Relaxed structures from a DFT study of Fe on Al's site at the threading edge (a-type) dislocation in AlN (P63mc)

They can include metastable forms and reference structures, such as a clean host or a free molecule. Learned potentials proposed many of the starting structures, and made any amorphous part.

The defect in the dipole's cell (Al339FeN340, charge -2, net moment 3 μB), relaxed in r2SCAN:
680
Lattice="26.4386 0 -0.0002 1.6211 26.9622 -0.0001 0 0 9.9566" pbc="T T T"
Fe 19.928 21.755 0.225
N 8.992 9.057 1.823
N 22.221 16.207 1.829
N 23.555 19.051 1.842
N 18.906 0.195 1.899
N 22.183 0.166 1.898
N 25.476 0.252 1.895
N 2.359 0.415 1.894
N 15.587 0.361 1.9
N 5.68 0.587 1.896
N 12.264 0.563 1.898
N 8.972 0.661 1.899
N 20.559 2.822 1.896
N 23.798 2.833 1.895
N 0.629 2.928 1.896
N 17.311 2.904 1.898
N 3.943 3.094 1.897
N 14.011 3.077 1.9
N 7.304 3.3 1.901
N 10.656 3.296 1.902
N 19.001 5.52 1.894
N 22.182 5.478 1.892
N 25.371 5.517 1.893
N 2.157 5.638 1.898
N 15.796 5.642 1.9
N 5.45 5.852 1.906
N 12.513 5.86 1.908
N 8.981 6.247 1.933
N 20.66 8.187 1.884
N 23.725 8.177 1.883
N 17.619 8.29 1.885
N 26.781 8.266 1.884
N 3.343 8.451 1.881
N 14.635 8.475 1.882
N 6.22 8.738 1.858
N 11.765 8.752 1.859
N 22.2 10.876 1.873
N 25.187 10.926 1.874
N 19.22 10.96 1.875
N 1.696 11.109 1.877
N 16.285 11.155 1.878
N 4.6 11.359 1.873
N 13.382 11.384 1.873
N 7.494 11.612 1.86
N 10.488 11.62 1.86
N 20.732 13.61 1.861
N 23.685 13.577 1.858
N 17.826 13.837 1.872
N 26.604 13.765 1.87
N 3.071 14.012 1.875
N 14.912 14.051 1.874
N 5.997 14.227 1.872
N 11.984 14.243 1.871
N 8.99 14.305 1.87
N 25.093 16.398 1.852
N 19.361 16.504 1.864
N 1.541 16.67 1.87
N 16.445 16.725 1.868
N 4.481 16.869 1.874
N 13.497 16.897 1.872
N 7.478 16.975 1.876
N 10.498 16.984 1.875
N 20.981 19.136 1.859
N 26.356 19.318 1.856
N 18.083 19.378 1.862
N 2.872 19.501 1.873
N 15.092 19.544 1.869
N 5.908 19.622 1.878
N 12.05 19.644 1.878
N 8.979 19.671 1.88
N 24.024 21.814 1.899
N 27.366 22.034 1.889
N 16.939 22.115 1.89
N 4.171 22.201 1.886
N 7.371 22.302 1.886
N 10.55 22.324 1.886
N 13.727 22.262 1.885
N 22.176 24.456 1.9
N 25.509 24.529 1.894
N 18.799 24.593 1.903
N 2.405 24.71 1.89
N 15.462 24.819 1.892
N 5.7 24.871 1.891
N 12.197 24.946 1.892
N 8.957 24.962 1.892
N 20.481 21.821 2.161
Al 22.231 17.949 2.436
Al 25.015 18.189 2.442
Al 22.248 20.646 2.404
Al 25.76 21.049 2.436
Al 18.597 21.148 2.4
Al 18.922 1.995 2.474
Al 22.177 1.962 2.474
Al 25.446 2.044 2.474
Al 2.314 2.204 2.475
Al 15.634 2.156 2.476
Al 5.652 2.387 2.475
Al 12.306 2.364 2.476
Al 8.98 2.472 2.475
Al 20.581 4.616 2.478
Al 23.781 4.625 2.478
Al 0.567 4.718 2.479
Al 17.375 4.698 2.479
Al 3.84 4.879 2.481
Al 14.119 4.867 2.482
Al 7.201 5.088 2.501
Al 10.768 5.085 2.502
Al 19.106 7.316 2.481
Al 22.189 7.272 2.48
Al 25.28 7.311 2.481
Al 1.91 7.428 2.484
Al 16.057 7.436 2.484
Al 4.911 7.617 2.486
Al 13.072 7.627 2.486
Al 7.74 7.922 2.492
Al 10.251 7.931 2.494
Al 20.687 9.98 2.478
Al 23.706 9.969 2.478
Al 17.697 10.089 2.479
Al 26.712 10.061 2.479
Al 3.229 10.25 2.479
Al 14.757 10.279 2.478
Al 6.131 10.515 2.476
Al 11.858 10.53 2.476
Al 8.994 10.756 2.475
Al 22.199 12.66 2.471
Al 25.187 12.711 2.473
Al 19.224 12.752 2.473
Al 1.684 12.907 2.475
Al 16.308 12.962 2.473
Al 4.595 13.15 2.476
Al 13.395 13.177 2.475
Al 7.511 13.365 2.479
Al 10.476 13.373 2.478
Al 23.695 15.346 2.462
Al 20.721 15.388 2.464
Al 17.844 15.647 2.466
Al 26.602 15.559 2.468
Al 3.063 15.809 2.473
Al 14.929 15.852 2.47
Al 6.003 16.004 2.477
Al 11.981 16.022 2.476
Al 8.991 16.078 2.478
Al 19.476 18.317 2.452
Al 1.439 18.47 2.467
Al 16.551 18.533 2.458
Al 4.416 18.657 2.472
Al 13.554 18.687 2.469
Al 7.455 18.758 2.474
Al 10.512 18.768 2.473
Al 2.594 21.274 2.459
Al 15.304 21.327 2.455
Al 5.796 21.404 2.468
Al 12.128 21.431 2.468
Al 8.968 21.457 2.47
Al 23.848 23.598 2.452
Al 20.483 23.654 2.465
Al 27.213 23.811 2.46
Al 17.088 23.892 2.458
Al 4.085 23.984 2.466
Al 13.809 24.049 2.466
Al 7.347 24.09 2.469
Al 10.576 24.114 2.47
Al 22.161 26.26 2.468
Al 25.459 26.324 2.468
Al 18.841 26.394 2.465
Al 2.348 26.495 2.47
Al 15.515 26.608 2.471
Al 5.67 26.662 2.471
Al 12.225 26.743 2.471
Al 8.96 26.759 2.471
N 7.708 7.835 4.345
N 10.281 7.84 4.346
N 8.994 10.726 4.332
N 20.701 15.343 4.342
N 23.71 15.303 4.338
N 22.211 17.863 4.3
N 25.048 18.133 4.316
N 19.473 18.304 4.348
N 18.453 21.16 4.337
N 18.92 2.031 4.387
N 22.179 1.989 4.386
N 25.45 2.072 4.384
N 2.318 2.235 4.385
N 15.624 2.199 4.387
N 5.657 2.417 4.39
N 12.295 2.398 4.392
N 8.978 2.498 4.391
N 20.584 4.633 4.382
N 23.783 4.641 4.381
N 0.565 4.737 4.383
N 17.377 4.718 4.385
N 3.837 4.902 4.387
N 14.119 4.892 4.389
N 7.217 5.122 4.394
N 10.745 5.122 4.397
N 19.111 7.313 4.373
N 22.19 7.272 4.373
N 25.277 7.31 4.373
N 1.898 7.42 4.371
N 16.07 7.426 4.372
N 4.88 7.593 4.365
N 13.102 7.601 4.367
N 20.684 9.965 4.366
N 23.709 9.956 4.366
N 26.72 10.043 4.367
N 17.689 10.069 4.367
N 3.237 10.228 4.367
N 14.751 10.256 4.368
N 6.136 10.486 4.357
N 11.853 10.5 4.357
N 22.199 12.636 4.356
N 19.207 12.723 4.358
N 25.203 12.685 4.357
N 1.704 12.88 4.364
N 16.294 12.936 4.365
N 4.612 13.126 4.364
N 13.38 13.152 4.363
N 7.52 13.343 4.355
N 10.468 13.351 4.354
N 26.624 15.526 4.353
N 17.833 15.622 4.357
N 3.081 15.785 4.363
N 14.913 15.827 4.362
N 6.014 15.987 4.363
N 11.97 16.004 4.362
N 8.991 16.064 4.362
N 1.45 18.447 4.359
N 16.537 18.508 4.352
N 4.422 18.646 4.367
N 13.544 18.674 4.365
N 7.455 18.753 4.369
N 10.507 18.761 4.368
N 22.51 20.579 4.39
N 25.789 21.053 4.374
N 2.599 21.282 4.376
N 15.273 21.331 4.365
N 5.797 21.413 4.376
N 12.119 21.436 4.373
N 8.965 21.465 4.375
N 23.841 23.628 4.386
N 20.405 23.786 4.387
N 27.219 23.842 4.378
N 17.064 23.942 4.376
N 4.09 24.01 4.379
N 7.348 24.111 4.379
N 10.572 24.132 4.379
N 13.797 24.072 4.378
N 22.156 26.298 4.392
N 25.463 26.354 4.386
N 2.354 26.529 4.382
N 18.821 26.472 4.381
N 5.675 26.693 4.384
N 15.501 26.65 4.386
N 8.961 26.785 4.384
N 12.218 26.77 4.385
Al 5.437 5.859 4.941
Al 12.531 5.866 4.942
Al 8.989 6.299 4.863
Al 8.993 8.998 4.945
Al 23.523 18.969 4.903
Al 18.106 19.379 4.944
Al 23.975 21.786 4.925
Al 27.342 22.043 4.948
Al 16.916 22.137 4.945
Al 18.899 0.215 4.963
Al 22.172 0.175 4.962
Al 25.468 0.269 4.96
Al 2.356 0.439 4.96
Al 15.584 0.394 4.963
Al 5.681 0.608 4.96
Al 12.267 0.583 4.96
Al 8.975 0.677 4.959
Al 20.558 2.834 4.963
Al 23.794 2.845 4.963
Al 0.624 2.947 4.961
Al 17.313 2.92 4.963
Al 3.941 3.117 4.959
Al 14.014 3.099 4.961
Al 7.305 3.323 4.954
Al 10.658 3.318 4.954
Al 19.007 5.526 4.962
Al 22.181 5.485 4.963
Al 25.365 5.526 4.962
Al 2.144 5.648 4.958
Al 15.809 5.649 4.959
Al 20.661 8.185 4.966
Al 23.723 8.177 4.966
Al 17.623 8.283 4.966
Al 26.776 8.262 4.966
Al 3.335 8.438 4.966
Al 14.644 8.46 4.966
Al 6.223 8.704 4.958
Al 11.763 8.717 4.958
Al 22.198 10.87 4.965
Al 25.192 10.917 4.966
Al 19.214 10.951 4.965
Al 1.704 11.094 4.966
Al 16.28 11.142 4.964
Al 4.611 11.339 4.965
Al 13.375 11.364 4.964
Al 7.506 11.585 4.963
Al 10.479 11.593 4.963
Al 20.722 13.599 4.962
Al 23.689 13.565 4.962
Al 17.821 13.831 4.959
Al 26.613 13.751 4.961
Al 3.082 13.995 4.963
Al 14.904 14.036 4.962
Al 6.009 14.21 4.966
Al 11.976 14.226 4.965
Al 8.992 14.292 4.965
Al 22.215 16.188 4.954
Al 25.089 16.382 4.95
Al 19.371 16.509 4.952
Al 1.54 16.655 4.959
Al 16.449 16.717 4.957
Al 4.484 16.857 4.965
Al 13.498 16.885 4.963
Al 7.48 16.967 4.966
Al 10.499 16.976 4.966
Al 21.045 19.114 4.986
Al 26.313 19.292 4.956
Al 2.852 19.493 4.964
Al 15.109 19.538 4.96
Al 5.901 19.62 4.966
Al 12.058 19.642 4.964
Al 8.98 19.671 4.965
Al 20.004 22.056 4.975
Al 4.16 22.214 4.959
Al 7.369 22.313 4.962
Al 10.554 22.332 4.962
Al 13.734 22.269 4.958
Al 22.139 24.459 4.975
Al 25.484 24.533 4.956
Al 2.393 24.729 4.958
Al 18.765 24.678 4.98
Al 15.466 24.84 4.961
Al 5.698 24.891 4.96
Al 8.96 24.977 4.961
Al 12.203 24.959 4.96
N 6.22 8.738 6.837
N 11.765 8.754 6.837
N 8.992 9.057 6.802
N 7.494 11.612 6.838
N 10.488 11.62 6.838
N 20.732 13.612 6.839
N 23.685 13.576 6.838
N 17.829 13.844 6.85
N 26.605 13.76 6.847
N 5.997 14.227 6.85
N 11.985 14.243 6.849
N 8.99 14.305 6.848
N 22.22 16.204 6.812
N 25.099 16.386 6.828
N 19.369 16.524 6.838
N 1.542 16.668 6.848
N 16.445 16.727 6.844
N 23.585 18.973 6.766
N 21.009 19.198 6.849
N 26.361 19.313 6.839
N 18.071 19.382 6.812
N 15.088 19.545 6.849
N 24.051 21.786 6.842
N 20.036 21.977 6.777
N 16.881 22.131 6.835
N 18.9 0.195 6.88
N 22.175 0.154 6.875
N 25.473 0.247 6.873
N 2.359 0.414 6.872
N 15.577 0.379 6.877
N 5.68 0.587 6.874
N 12.26 0.568 6.876
N 8.971 0.662 6.877
N 20.559 2.821 6.874
N 23.796 2.829 6.873
N 0.628 2.927 6.874
N 17.311 2.906 6.877
N 3.943 3.094 6.875
N 14.008 3.083 6.878
N 7.303 3.3 6.879
N 10.654 3.298 6.88
N 19.002 5.52 6.873
N 22.182 5.477 6.87
N 25.37 5.516 6.872
N 2.156 5.637 6.876
N 15.795 5.643 6.878
N 5.45 5.852 6.884
N 12.512 5.862 6.887
N 8.981 6.247 6.912
N 20.661 8.187 6.862
N 23.725 8.177 6.862
N 17.619 8.291 6.863
N 26.78 8.265 6.862
N 3.343 8.451 6.86
N 14.635 8.476 6.861
N 22.2 10.876 6.851
N 25.187 10.925 6.853
N 19.22 10.961 6.853
N 1.697 11.107 6.855
N 16.286 11.157 6.856
N 4.6 11.359 6.851
N 13.383 11.385 6.851
N 3.071 14.011 6.853
N 14.912 14.052 6.851
N 4.482 16.869 6.853
N 13.497 16.896 6.851
N 7.478 16.975 6.854
N 10.498 16.983 6.853
N 2.876 19.502 6.85
N 5.909 19.622 6.856
N 12.048 19.644 6.855
N 8.979 19.671 6.858
N 27.377 22.036 6.854
N 4.174 22.202 6.862
N 7.371 22.303 6.864
N 10.546 22.325 6.863
N 13.714 22.264 6.859
N 22.152 24.419 6.884
N 25.503 24.515 6.872
N 2.405 24.709 6.867
N 18.743 24.653 6.881
N 15.447 24.829 6.869
N 5.7 24.872 6.869
N 12.193 24.948 6.869
N 8.956 24.962 6.87
Al 23.696 15.343 7.445
Al 20.716 15.389 7.446
Al 26.607 15.551 7.447
Al 17.85 15.657 7.445
Al 14.93 15.852 7.449
Al 22.217 17.936 7.433
Al 25.04 18.163 7.437
Al 19.477 18.354 7.44
Al 1.449 18.467 7.447
Al 16.549 18.532 7.442
Al 13.551 18.686 7.449
Al 22.661 20.501 7.416
Al 25.815 21.052 7.424
Al 18.468 21.159 7.404
Al 2.603 21.275 7.437
Al 15.28 21.332 7.442
Al 5.798 21.405 7.446
Al 12.122 21.431 7.446
Al 8.966 21.457 7.448
Al 23.843 23.581 7.44
Al 27.217 23.811 7.44
Al 17.065 23.901 7.443
Al 4.086 23.985 7.444
Al 7.346 24.091 7.447
Al 10.574 24.114 7.448
Al 13.801 24.051 7.446
Al 25.455 26.316 7.447
Al 2.347 26.494 7.448
Al 5.67 26.663 7.449
Al 12.223 26.745 7.45
Al 8.96 26.76 7.449
Al 18.923 1.995 7.456
Al 22.173 1.954 7.454
Al 25.444 2.041 7.453
Al 2.313 2.203 7.453
Al 15.629 2.164 7.457
Al 5.651 2.387 7.454
Al 12.304 2.367 7.455
Al 8.98 2.473 7.454
Al 20.581 4.615 7.456
Al 23.78 4.622 7.456
Al 0.566 4.717 7.457
Al 17.375 4.7 7.458
Al 3.839 4.879 7.459
Al 14.118 4.87 7.461
Al 7.2 5.088 7.479
Al 10.767 5.087 7.481
Al 19.107 7.316 7.459
Al 22.189 7.272 7.458
Al 25.279 7.31 7.459
Al 1.91 7.427 7.462
Al 16.057 7.437 7.462
Al 4.911 7.617 7.464
Al 13.072 7.628 7.465
Al 7.741 7.922 7.47
Al 10.251 7.931 7.472
Al 20.687 9.98 7.456
Al 23.706 9.969 7.456
Al 17.697 10.09 7.457
Al 26.712 10.06 7.458
Al 3.229 10.249 7.458
Al 14.758 10.28 7.456
Al 6.131 10.514 7.454
Al 11.858 10.531 7.454
Al 8.994 10.756 7.453
Al 22.198 12.66 7.45
Al 25.188 12.71 7.452
Al 19.224 12.754 7.452
Al 1.686 12.904 7.454
Al 16.311 12.965 7.451
Al 4.595 13.15 7.454
Al 13.396 13.177 7.453
Al 7.511 13.365 7.457
Al 10.476 13.373 7.457
Al 3.065 15.808 7.452
Al 6.004 16.004 7.456
Al 11.981 16.021 7.454
Al 8.991 16.077 7.456
Al 4.419 18.657 7.451
Al 7.455 18.758 7.453
Al 10.511 18.767 7.452
Al 20.386 23.634 7.49
Al 22.148 26.239 7.457
Al 18.824 26.417 7.468
Al 15.51 26.616 7.451
N 1.898 7.421 9.349
N 4.88 7.593 9.343
N 13.102 7.6 9.345
N 7.708 7.835 9.323
N 10.281 7.839 9.324
N 20.685 9.966 9.344
N 23.709 9.957 9.344
N 26.719 10.046 9.345
N 17.689 10.068 9.345
N 3.236 10.228 9.346
N 14.75 10.254 9.346
N 6.135 10.486 9.335
N 11.853 10.499 9.336
N 8.994 10.725 9.311
N 22.198 12.638 9.334
N 19.208 12.722 9.337
N 25.199 12.691 9.336
N 1.702 12.881 9.342
N 16.292 12.932 9.342
N 4.611 13.126 9.342
N 13.378 13.149 9.341
N 7.519 13.343 9.333
N 10.467 13.35 9.333
N 20.698 15.345 9.32
N 23.696 15.321 9.318
N 26.62 15.526 9.332
N 17.826 15.611 9.334
N 3.079 15.785 9.342
N 14.907 15.82 9.34
N 6.013 15.987 9.341
N 11.968 16.003 9.34
N 8.989 16.064 9.341
N 22.161 17.916 9.289
N 25.033 18.136 9.308
N 19.429 18.271 9.313
N 1.449 18.445 9.336
N 16.512 18.489 9.335
N 4.422 18.646 9.345
N 13.534 18.673 9.343
N 7.454 18.753 9.347
N 10.504 18.761 9.347
N 22.739 20.573 9.308
N 18.308 21.095 9.271
N 18.92 2.025 9.367
N 22.181 1.989 9.364
N 25.451 2.073 9.362
N 2.319 2.236 9.363
N 15.624 2.195 9.369
N 5.657 2.417 9.368
N 12.295 2.398 9.371
N 8.978 2.499 9.37
N 20.583 4.631 9.361
N 23.783 4.641 9.359
N 0.566 4.737 9.361
N 17.377 4.716 9.363
N 3.837 4.903 9.365
N 14.119 4.89 9.368
N 7.217 5.123 9.373
N 10.745 5.121 9.375
N 19.111 7.312 9.352
N 22.19 7.272 9.351
N 25.277 7.311 9.351
N 16.07 7.425 9.351
N 25.842 21.067 9.353
N 2.612 21.284 9.354
N 15.248 21.336 9.353
N 5.799 21.414 9.354
N 12.11 21.437 9.353
N 8.963 21.465 9.354
N 23.864 23.626 9.36
N 20.417 23.782 9.369
N 27.229 23.846 9.357
N 17.054 23.933 9.36
N 4.092 24.011 9.357
N 7.348 24.112 9.358
N 10.57 24.133 9.358
N 13.792 24.074 9.358
N 22.165 26.297 9.37
N 25.468 26.356 9.362
N 2.357 26.532 9.36
N 18.816 26.458 9.379
N 15.499 26.649 9.366
N 5.676 26.694 9.362
N 8.96 26.785 9.363
N 12.217 26.771 9.364
Al 8.989 6.299 9.841
Al 18.901 0.199 9.937
Al 22.173 0.172 9.937
Al 25.47 0.27 9.937
Al 2.357 0.441 9.939
Al 15.588 0.383 9.943
Al 5.682 0.609 9.938
Al 12.267 0.581 9.939
Al 8.975 0.677 9.938
Al 20.558 2.83 9.941
Al 23.795 2.845 9.94
Al 0.625 2.948 9.939
Al 17.313 2.916 9.94
Al 3.941 3.118 9.938
Al 14.015 3.097 9.939
Al 7.305 3.324 9.932
Al 10.658 3.317 9.933
Al 19.007 5.525 9.941
Al 22.181 5.484 9.941
Al 25.365 5.527 9.94
Al 2.144 5.648 9.936
Al 15.809 5.647 9.937
Al 5.437 5.859 9.92
Al 12.531 5.864 9.92
Al 20.661 8.185 9.944
Al 23.723 8.177 9.944
Al 17.624 8.282 9.944
Al 26.776 8.263 9.944
Al 3.335 8.438 9.945
Al 14.644 8.459 9.945
Al 6.223 8.704 9.936
Al 11.763 8.716 9.937
Al 8.993 8.998 9.923
Al 22.198 10.872 9.944
Al 25.19 10.921 9.944
Al 19.214 10.951 9.944
Al 1.703 11.095 9.944
Al 16.279 11.139 9.942
Al 4.611 11.339 9.943
Al 13.374 11.362 9.943
Al 7.506 11.585 9.942
Al 10.479 11.592 9.942
Al 20.723 13.603 9.94
Al 23.683 13.577 9.94
Al 17.818 13.826 9.936
Al 26.611 13.752 9.941
Al 3.082 13.995 9.942
Al 14.903 14.032 9.94
Al 6.008 14.21 9.944
Al 11.976 14.226 9.943
Al 8.992 14.292 9.943
Al 22.198 16.226 9.928
Al 25.085 16.385 9.933
Al 19.362 16.507 9.927
Al 1.538 16.655 9.938
Al 16.443 16.708 9.935
Al 4.483 16.856 9.944
Al 13.496 16.884 9.941
Al 7.479 16.967 9.945
Al 10.498 16.976 9.944
Al 23.503 18.975 9.943
Al 20.952 19.253 9.927
Al 26.312 19.298 9.933
Al 18.087 19.366 9.927
Al 2.851 19.494 9.943
Al 15.102 19.539 9.934
Al 5.9 19.62 9.944
Al 12.054 19.643 9.942
Al 8.978 19.671 9.944
Al 24.03 21.792 9.947
Al 27.363 22.049 9.939
Al 16.916 22.124 9.939
Al 4.166 22.215 9.94
Al 7.37 22.314 9.941
Al 10.551 22.333 9.941
Al 13.725 22.272 9.94
Al 22.117 24.43 9.927
Al 25.488 24.536 9.933
Al 18.809 24.609 9.936
Al 2.397 24.733 9.937
Al 15.47 24.835 9.937
Al 5.699 24.892 9.939
Al 8.96 24.978 9.939
Al 12.202 24.961 9.939
